Relaxed surfaces of SrV3Sb4 (Fmmm)

Miller indices refer to the conventional cell with roughly a = 5.6 Å, b = 9.7 Å, c = 24.4 Å. A slab's termination, or an adsorbate's site, needn't be the most stable one. Unless it was free, the lattice is the bulk crystal's, which may come from another functional.

A (001) slab (8 Sb, 2 Sr and 6 V atoms), relaxed in PBEsol:
16
Lattice="5.6002 0 0 -2.791 4.8551 0 0 0 24.9755" pbc="T T F"
Sr 0 0 7.74
Sb 2.803 1.618 8.15
Sb 0.006 3.237 8.15
V 2.8 0 10.314
V -1.396 2.428 10.314
V 1.405 2.428 10.314
Sb 0 0 10.979
Sb 2.804 1.618 12.488
Sb 0.006 3.237 12.488
Sb 0 0 13.996
V 2.8 0 14.662
V -1.396 2.428 14.662
V 1.405 2.428 14.662
Sb 2.803 1.618 16.826
Sb 0.006 3.237 16.826
Sr 0 0 17.236
